Relaxed surfaces of Pt3Al4Si4 (Ibam)

Miller indices refer to the conventional cell with roughly a = 5.8 Å, b = 21.8 Å, c = 5.5 Å. A slab's termination, or an adsorbate's site, needn't be the most stable one. Unless it was free, the lattice is the bulk crystal's, which may come from another functional.

A (010) slab (8 Al, 6 Pt and 8 Si atoms), relaxed in r2SCAN with the first 6 atoms held:
22
Lattice="5.4977 0 0 0 5.779 0 0 0 23.2021" pbc="T T F"
Al 0 1.962 10.596
Al 2.749 3.817 10.596
Pt 1.374 0 11.601
Pt 4.123 0 11.601
Al 2.749 1.962 12.606
Al 0 3.817 12.606
Si 2.749 1.212 6.984
Si 0 4.567 6.984
Si 0 0.948 7.839
Si 2.749 4.831 7.839
Pt 1.374 2.889 8.449
Pt 4.123 2.889 8.449
Al 2.749 0.988 9.687
Al 0 4.791 9.687
Al 0 0.988 13.515
Al 2.749 4.791 13.515
Pt 1.374 2.889 14.753
Pt 4.123 2.889 14.753
Si 2.749 0.948 15.363
Si 0 4.831 15.363
Si 0 1.212 16.218
Si 2.749 4.567 16.218

A (031) slab (24 Al, 18 Pt and 24 Si atoms), relaxed in r2SCAN with the first 22 atoms held:
66
Lattice="5.779 0 0 -2.8895 13.9782 0 0 0 26.7011" pbc="T T F"
Si 4.555 0.366 11.549
Si 1.173 0.383 11.561
Al -0.927 9.924 11.724
Pt 0 12.485 11.893
Al 1.667 10.505 12.148
Pt 2.889 8.302 12.241
Al 1.667 6.099 12.333
Pt 0 4.119 12.589
Al -0.927 6.68 12.758
Si 4.062 2.243 12.921
Si 1.666 2.26 12.933
Si -1.666 12.723 13.769
Si 1.717 12.739 13.781
Al 0.927 8.303 13.943
Pt 0 10.863 14.112
Al -1.667 8.884 14.368
Pt 2.889 6.681 14.46
Al 4.112 4.477 14.553
Pt 0 2.498 14.809
Al 0.927 5.058 14.977
Si 1.717 0.622 15.14
Si 4.113 0.638 15.152
Si 1.218 3.577 7.318
Si 4.644 3.551 7.327
Al -1.338 13.632 7.38
Pt 2.912 1.852 7.473
Al 1.454 13.705 7.458
Al 1.659 9.501 7.789
Pt 2.899 11.765 7.776
Al -1.033 9.922 8.186
Si 1.726 5.7 8.326
Si 4.178 5.692 8.312
Pt 0.165 7.594 8.265
Si 1.216 1.993 9.32
Si 4.608 1.977 9.326
Al 1.01 11.675 9.44
Pt 2.897 0.178 9.74
Al -1.611 12.133 9.847
Al 4.127 7.79 10.028
Pt 2.884 9.991 10.055
Si 1.716 4.046 10.444
Pt -0.108 5.77 10.412
Al 0.952 8.323 10.519
Si 4.124 3.904 10.641
Si 1.655 11.079 16.06
Al -0.952 6.66 16.182
Pt 0.108 9.213 16.289
Si -1.716 10.937 16.257
Pt 2.895 4.992 16.646
Al 1.652 7.193 16.673
Al 1.611 2.85 16.854
Pt -0.007 0.826 16.961
Al 4.769 3.308 17.262
Si -1.216 12.989 17.381
Si 1.171 13.005 17.375
Pt -0.165 7.388 18.436
Si -1.726 9.283 18.375
Si 1.601 9.29 18.389
Al 1.033 5.06 18.515
Pt 2.88 3.217 18.925
Al 4.119 5.481 18.913
Al 4.325 1.277 19.243
Pt 2.867 13.131 19.228
Al 1.338 1.351 19.321
Si -1.218 11.406 19.383
Si 1.135 11.432 19.374

A (150) slab (24 Al, 18 Pt and 24 Si atoms), relaxed in r2SCAN with the first 22 atoms held:
66
Lattice="5.4977 0 0 2.7489 18.3334 0 0 0 24.2348" pbc="T T F"
Al 2.749 9.089 10.668
Al 5.498 8.063 10.779
Al 5.498 5.365 11.221
Al 2.749 4.339 11.333
Si 2.749 0.72 11.991
Si 5.498 0.748 12.039
Pt 4.123 13.221 12.058
Pt 6.872 13.221 12.058
Si 5.498 15.333 12.061
Si 2.749 15.385 12.076
Al 5.498 11.016 12.173
Al 2.749 6.826 12.363
Pt 1.374 8.991 12.779
Pt 4.123 8.991 12.779
Al 2.749 11.156 13.196
Al 5.498 6.966 13.385
Si 2.749 2.596 13.483
Si 5.498 2.649 13.498
Pt 1.374 4.761 13.5
Pt 4.123 4.761 13.5
Si 5.498 17.234 13.52
Si 2.749 17.261 13.567
Al 2.931 4.239 6.952
Al 5.381 3.239 7.061
Al 5.199 0.574 7.497
Al 5.737 17.473 7.583
Si 5.582 14.812 8.231
Si 2.741 14.585 8.382
Al 5.533 6.433 8.567
Si 2.83 10.782 8.572
Pt 4.06 8.402 8.663
Pt 6.785 8.931 8.739
Pt 1.424 4.295 8.92
Al 2.853 2.119 9.12
Si 5.178 10.618 9.239
Pt 1.391 0.031 9.292
Pt 4.185 4.299 9.321
Al 2.677 6.508 9.5
Al 5.607 2.263 9.773
Si 2.716 12.774 9.93
Si 5.517 12.877 9.909
Si 2.763 16.383 9.91
Si 5.515 16.388 9.993
Pt 4.139 0.162 10.142
Al 2.739 13.59 14.267
Al 5.502 12.73 14.379
Al 5.565 10.025 14.762
Al 2.784 8.776 14.861
Pt 4.126 17.789 15.497
Pt 6.871 17.803 15.521
Si 2.746 1.518 15.635
Si 5.497 1.538 15.613
Si 2.716 5.194 15.623
Si 5.504 5.191 15.607
Al 2.669 11.484 16.117
Pt 4.12 13.712 16.311
Pt 6.847 13.686 16.34
Al 5.497 15.805 16.321
Al 2.73 15.825 16.43
Si 5.222 7.333 16.617
Pt 6.828 9.052 16.827
Pt 4.114 9.562 16.801
Si 2.839 7.18 16.995
Al 5.488 11.623 17.014
Si 2.742 3.347 17.134
Si 5.481 3.344 17.152

A (041) slab (48 Al, 36 Pt and 48 Si atoms), relaxed in r2SCAN with the first 44 atoms held:
132
Lattice="5.779 0 0 0 31.5141 0 0 0 24.6316" pbc="T T F"
Al 0.927 14.559 11.048
Al 1.962 30.316 11.048
Pt 0 8.69 11.087
Al 4.112 10.686 11.113
Pt 2.889 24.447 11.087
Al 4.556 26.443 11.113
Si 1.717 6.786 11.151
Si 4.113 6.8 11.165
Si 1.173 22.543 11.151
Si 4.555 22.557 11.165
Pt 2.889 12.88 11.331
Pt 0 28.637 11.331
Si 1.173 3.217 11.512
Si 4.555 3.202 11.498
Si 1.717 18.974 11.512
Si 4.113 18.959 11.498
Pt 2.889 1.313 11.576
Al 0.927 11.201 11.615
Al 4.112 15.074 11.55
Pt 0 17.07 11.576
Al 1.962 26.958 11.615
Al 4.556 30.831 11.55
Al 4.852 12.64 13.017
Al 3.817 28.397 13.017
Si 1.666 4.882 13.134
Si 4.062 4.867 13.12
Pt 0 6.771 13.056
Al 1.667 8.767 13.082
Si 1.224 20.639 13.134
Si 4.606 20.625 13.12
Pt 2.889 22.528 13.056
Al 1.223 24.525 13.082
Pt 2.889 10.962 13.3
Pt 0 26.719 13.3
Si 1.224 1.284 13.467
Si 4.606 1.299 13.481
Al 1.667 13.156 13.519
Pt 0 15.152 13.545
Si 1.666 17.041 13.467
Si 4.062 17.056 13.481
Al 1.223 28.913 13.519
Pt 2.889 30.909 13.545
Al 4.852 9.283 13.584
Al 3.817 25.04 13.584
Si 1.697 10.971 7.026
Si 1.193 26.728 7.026
Al 4.181 14.736 7.13
Al 4.487 30.493 7.13
Al 1.538 3.047 7.268
Pt 0.015 12.84 7.292
Al 1.351 18.804 7.268
Pt 2.874 28.597 7.292
Pt 5.757 1.187 7.42
Al 4.329 3.143 7.357
Pt 2.911 16.944 7.42
Al 4.339 18.9 7.357
Pt 2.877 5.201 7.633
Si 1.184 6.913 7.589
Si 4.64 6.857 7.642
Si 3.917 11.416 7.609
Al 1.086 15.127 7.558
Pt 0.012 20.958 7.633
Si 4.028 22.614 7.642
Si 1.706 22.67 7.589
Si 4.752 27.173 7.609
Al 1.804 30.884 7.558
Si 1.758 9.016 8.559
Si 1.132 24.773 8.559
Si 4.117 8.709 9.028
Al 1.851 12.57 9.032
Si 4.552 24.467 9.028
Al 1.038 28.327 9.032
Al 3.871 0.875 9.066
Pt 5.677 10.6 9.108
Al 4.797 16.632 9.066
Pt 2.991 26.357 9.108
Pt 2.91 14.887 9.434
Pt 5.759 30.644 9.434
Al 1.227 1.29 9.547
Si 4.583 5.135 9.517
Si 1.196 5.185 9.461
Al 1.662 17.047 9.547
Si 1.693 20.942 9.461
Si 4.085 20.892 9.517
Al 4.878 13.164 9.63
Al 3.79 28.921 9.63
Pt 2.875 3.298 9.689
Pt 0.015 19.055 9.689
Pt 5.764 4.786 14.942
Pt 2.904 20.543 14.942
Al 0.901 10.677 15.001
Al 1.989 26.434 15.001
Si 1.693 2.949 15.114
Al 4.117 6.795 15.084
Si 1.196 18.706 15.114
Al 4.552 22.552 15.084
Si 4.086 2.9 15.171
Pt 2.869 8.955 15.198
Si 4.583 18.657 15.171
Pt 0.02 24.712 15.198
Pt 0.102 13.241 15.524
Pt 2.788 28.998 15.524
Al 0.982 7.209 15.566
Al 3.928 11.272 15.6
Si 1.662 15.132 15.604
Al 1.908 22.966 15.566
Al 4.741 27.029 15.6
Si 1.227 30.889 15.604
Si 4.021 14.825 16.072
Si 4.647 30.582 16.072
Si 1.751 1.227 16.99
Si 4.073 1.172 17.043
Pt 5.767 2.884 16.998
Si 1.862 12.425 17.023
Si 4.595 16.929 17.043
Si 1.139 16.984 16.99
Pt 2.902 18.641 16.998
Si 1.027 28.182 17.023
Al 4.693 8.715 17.074
Al 3.975 24.472 17.074
Pt 2.868 6.897 17.212
Pt 0.022 22.654 17.212
Al 1.44 4.941 17.274
Pt 5.764 11.002 17.34
Al 1.45 20.698 17.274
Pt 2.905 26.759 17.34
Al 4.428 5.037 17.363
Al 4.241 20.795 17.363
Al 1.598 9.105 17.502
Al 1.292 24.862 17.502
Si 4.082 12.87 17.605
Si 4.586 28.627 17.605

A (130) slab (24 Al, 18 Pt and 24 Si atoms), relaxed in r2SCAN with the first 22 atoms held:
66
Lattice="5.4977 0 0 2.7489 14.2312 0 0 0 27.1611" pbc="T T F"
Al 5.498 1.528 11.693
Si 2.749 11.384 11.72
Si 5.498 11.431 11.748
Pt 4.123 13.476 12.278
Pt 6.872 13.476 12.278
Pt 1.374 3.52 12.637
Pt 4.123 3.52 12.637
Al 2.749 5.632 12.557
Al 2.749 1.408 12.718
Pt 4.123 7.796 12.997
Pt 6.872 7.796 12.997
Si 2.749 9.84 13.527
Al 5.498 5.512 13.582
Si 5.498 9.887 13.555
Si 2.749 13.46 14.39
Si 5.498 13.475 14.443
Al 5.498 2.897 14.658
Al 2.749 3.919 14.806
Al 2.749 6.642 15.052
Al 5.498 7.663 15.201
Si 2.749 11.316 15.415
Si 5.498 11.331 15.468
Si 2.959 8.046 7.203
Si 5.287 8.072 7.218
Pt 6.882 9.803 7.439
Al 2.742 12.133 7.413
Al 5.525 12.122 7.531
Al 2.774 2.153 7.919
Pt 4.144 14.196 8.017
Pt 6.869 14.157 8.026
Pt 4.125 10.163 8.075
Pt 1.403 4.315 8.639
Pt 4.12 4.302 8.655
Al 5.495 2.029 8.752
Si 2.772 6.343 8.87
Si 5.493 6.359 8.888
Si 2.549 9.987 9.826
Si 5.655 9.993 9.867
Al 2.757 13.712 10.03
Al 2.753 0.371 10.149
Al 2.763 3.059 10.477
Al 5.51 4.136 10.656
Si 2.78 7.809 10.812
Si 5.473 7.833 10.845
Si 3.007 0.795 16.214
Si 5.398 0.761 16.223
Al 5.474 5.136 16.157
Pt 1.519 2.598 16.628
Al 2.775 9.302 17.049
Al 2.665 5.003 17.307
Pt 6.825 7.06 17.352
Pt 4.099 7.21 17.383
Pt 6.898 11.466 17.405
Pt 4.3 3.219 17.473
Al 5.607 9.234 18.029
Si 5.463 13.449 17.962
Si 2.848 13.471 18.061
Pt 4.15 11.291 18.237
Al 5.411 5.353 18.807
Si 2.637 2.19 18.875
Si 5.922 2.867 19.245
Al 2.649 7.862 19.415
Al 2.457 10.455 19.854
Si 5.528 0.589 20.039
Si 2.925 0.205 20.143
Al 5.738 11.809 20.08

A (101) slab (24 Al, 18 Pt and 24 Si atoms), relaxed in r2SCAN with the first 22 atoms held:
66
Lattice="7.9763 0 0 -3.9881 11.2865 0 0 0 24.8914" pbc="T T F"
Al 0.672 10.282 11.093
Al 0.886 1.724 11.297
Si 0.85 4.491 11.263
Si 4.875 6.816 11.298
Pt 7.029 0 11.45
Pt 3.041 3.172 11.45
Pt -0.947 8.115 11.45
Al 5.196 1.724 11.603
Si 5.232 4.491 11.637
Si 1.207 6.816 11.602
Al -2.566 10.282 11.807
Al 2.765 1.005 13.085
Si -1.008 4.471 13.289
Si 2.943 6.795 13.254
Al 2.979 9.562 13.289
Pt 5.134 0 13.442
Pt 1.146 3.172 13.442
Pt -2.842 8.115 13.442
Si 3.3 4.471 13.594
Si -0.651 6.795 13.629
Al -0.687 9.562 13.594
Al 7.503 1.005 13.798
Al 4.659 1.782 7.213
Si 1.095 6.693 7.202
Al -3.109 9.853 7.184
Al 1.162 1.673 7.421
Si 4.933 4.363 7.356
Pt 3.02 8.211 7.478
Pt -1.018 11.274 7.466
Pt -0.918 3.003 7.583
Al 1.199 10.132 7.572
Si 1.139 4.343 7.733
Si 4.905 6.761 7.675
Si -0.855 6.8 8.572
Al 6.604 0.998 8.968
Si 2.989 4.418 9.204
Al -1.127 9.472 9.232
Si -0.778 4.555 9.443
Pt 0.983 -0.001 9.467
Al 3.073 9.665 9.489
Pt 5.101 3.187 9.615
Si 3.214 6.773 9.56
Pt 1.107 8.106 9.619
Al 3.352 1.02 9.747
Al -3.154 10.267 15.144
Pt -0.909 3.18 15.272
Si 4.961 4.513 15.331
Pt 3.074 8.099 15.277
Pt 3.204 0.001 15.424
Al 5.102 1.622 15.402
Si 0.977 6.731 15.449
Al 1.325 1.814 15.659
Si 5.187 6.868 15.688
Al 1.571 10.289 15.923
Si 1.053 4.487 16.319
Si 3.27 4.525 17.216
Si -0.94 6.944 17.158
Al 6.976 1.154 17.32
Pt 1.117 8.283 17.308
Pt 1.217 0.013 17.425
Pt 5.155 3.075 17.413
Si 3.242 6.923 17.536
Al -0.964 9.613 17.471
Al 3.308 1.434 17.708
Si -0.896 4.593 17.69
Al 3.516 9.504 17.679

A (170) slab (32 Al, 24 Pt and 32 Si atoms), relaxed in r2SCAN with the first 35 atoms held:
88
Lattice="5.4977 0 0 2.7489 23.1623 0 0 0 25.9019" pbc="T T F"
Al 2.749 9.96 10.757
Pt 4.123 12.163 10.836
Pt 6.872 12.163 10.836
Al 2.749 14.366 10.915
Si 2.749 3.869 11.328
Si 5.498 3.904 11.37
Al 2.749 16.982 11.55
Al 5.498 10.255 11.746
Al 5.498 15.985 11.818
Si 2.749 0.203 11.967
Si 5.498 0.258 11.974
Pt 1.374 8.094 12.198
Pt 4.123 8.094 12.198
Pt 4.123 21.278 12.29
Pt 6.872 21.278 12.29
Si 2.749 5.952 12.513
Si 5.498 6.007 12.52
Al 5.498 13.387 12.669
Al 5.498 19.117 12.742
Al 2.749 12.391 12.937
Si 2.749 2.306 13.118
Si 5.498 2.341 13.16
Al 2.749 15.006 13.573
Pt 4.123 17.209 13.652
Pt 6.872 17.209 13.652
Al 2.749 19.413 13.731
Si 2.749 8.916 14.144
Si 5.498 8.95 14.186
Al 2.749 22.028 14.366
Al 5.498 15.301 14.562
Al 5.498 21.032 14.634
Si 2.749 5.25 14.783
Si 5.498 5.304 14.79
Pt 4.123 13.141 15.014
Pt 6.872 13.141 15.014
Al 5.498 8.884 7.26
Al 2.749 9.09 8.033
Pt 1.371 6.91 8.108
Pt 4.127 6.91 8.108
Al 2.749 4.786 8.263
Al 5.498 4.84 8.39
Si 2.749 22.095 8.478
Si 5.498 22.093 8.454
Al 2.749 11.603 8.664
Al 5.498 10.828 9.009
Si 2.749 18.349 9.229
Si 5.498 18.287 9.423
Pt 1.373 3.009 9.503
Pt 4.125 3.009 9.503
Si 2.749 0.947 9.708
Si 5.498 0.964 9.679
Pt 4.138 16.313 9.661
Pt 6.857 16.313 9.661
Al 5.498 14.124 9.842
Al 5.498 8.178 9.881
Al 2.749 7.238 10.147
Si 2.749 20.516 10.257
Si 5.498 20.511 10.26
Pt 1.375 3.218 15.049
Pt 4.123 3.218 15.049
Si 2.749 11.028 15.376
Si 5.498 11.066 15.413
Al 5.498 18.46 15.445
Al 2.749 1.114 15.726
Al 2.749 17.268 15.724
Al 5.498 1.186 15.847
Si 2.749 7.303 15.935
Si 5.498 7.314 15.962
Al 2.749 20.078 16.542
Pt 4.13 22.269 16.533
Pt 6.866 22.269 16.533
Si 2.749 13.937 17.034
Si 5.498 13.926 17.025
Al 2.749 3.163 17.538
Pt 1.377 8.432 17.544
Pt 4.121 8.432 17.544
Al 5.498 20.315 17.473
Al 5.498 3.18 17.614
Pt 4.134 18.108 17.601
Pt 6.861 18.108 17.601
Si 2.749 10.381 17.69
Si 5.498 10.387 17.691
Si 5.498 16.145 17.832
Si 2.749 16.082 18.088
Al 2.749 0.537 18.383
Al 5.498 0.493 18.417
Si 2.749 12.419 18.863
Si 5.498 12.418 18.888

A (051) slab (24 Al, 18 Pt and 24 Si atoms), relaxed in r2SCAN with the first 28 atoms held:
66
Lattice="5.779 0 0 -2.8895 17.7846 0 0 0 24.7233" pbc="T T F"
Pt 0 16.611 10.452
Si 1.224 0.713 10.583
Si 4.606 0.726 10.599
Si 4.062 4.313 10.635
Si 1.666 4.325 10.651
Pt 0 6.212 10.783
Al 1.667 8.193 11.029
Al -0.927 12.049 11.394
Pt 2.889 10.349 11.489
Al -0.927 8.649 11.585
Al 1.667 12.506 11.95
Pt 0 14.487 12.196
Si -1.717 16.386 12.343
Si 1.666 16.373 12.328
Si 1.717 2.188 12.38
Si 4.113 2.201 12.396
Pt 0 4.088 12.527
Al 4.112 6.068 12.774
Al 0.927 9.925 13.138
Pt 2.889 8.225 13.234
Al 0.927 6.525 13.33
Al -1.667 10.381 13.694
Pt 0 12.362 13.941
Si 1.666 0.077 14.14
Si 4.062 0.064 14.124
Si -1.666 14.249 14.072
Si 1.717 14.262 14.088
Pt 0 1.963 14.272
Al 1.632 12.745 7.428
Pt 0.146 10.814 7.578
Si 1.794 9.044 7.767
Al -1.056 12.963 8.028
Pt 2.9 14.84 8.051
Al -1.278 16.711 8.116
Si 3.516 7.393 8.247
Al 1.5 16.812 8.198
Si -0.808 5.442 8.357
Pt 3.041 1.089 8.739
Si 1.361 6.486 8.706
Si 4.62 2.917 8.756
Al 3.771 10.209 8.964
Si 1.184 2.646 9.056
Pt -0.19 8.453 9.133
Al 1.011 14.315 9.633
Pt 2.871 12.52 9.797
Al 0.865 10.768 9.908
Al -1.615 14.647 10.144
Al 1.615 3.927 14.579
Al -0.865 7.806 14.816
Pt 2.907 6.054 14.927
Al 4.768 4.259 15.091
Pt 0.19 10.121 15.591
Si -1.184 15.929 15.667
Al 2.008 8.365 15.759
Si -1.361 12.088 16.018
Si 1.159 15.658 15.967
Pt 2.738 17.485 15.984
Si 0.808 13.132 16.366
Al 4.279 1.762 16.525
Si 2.263 11.181 16.476
Al 1.278 1.863 16.608
Pt 2.879 3.734 16.672
Al 1.056 5.611 16.696
Si 3.985 9.53 16.957
Pt -0.146 7.76 17.145
Al 4.147 5.829 17.296
